Relaxed crystal structures

NaN3 (R-3m), relaxed in r2SCAN:
{"group": "R-3m", "cell": {"a": 3.657, "c": 15.223}, "sites": [["Na", "3a", 0, 0, 0], ["N", "3b", 0, 0, 0.5], ["N", "6c", 0, 0, 0.4229]]}

MgHgO2 (R-3m), relaxed in r2SCANh:
{"group": "R-3m", "cell": {"a": 3.193, "c": 17.993}, "sites": [["Mg", "3a", 0, 0, 0], ["Hg", "3b", 0, 0, 0.5], ["O", "6c", 0, 0, 0.3907]]}

KRhO2 (R-3m), relaxed in r2SCANh:
{"group": "R-3m", "cell": {"a": 3.175, "c": 17.113}, "sites": [["K", "3a", 0, 0, 0], ["Rh", "3b", 0, 0, 0.5], ["O", "6c", 0, 0, 0.2234]]}
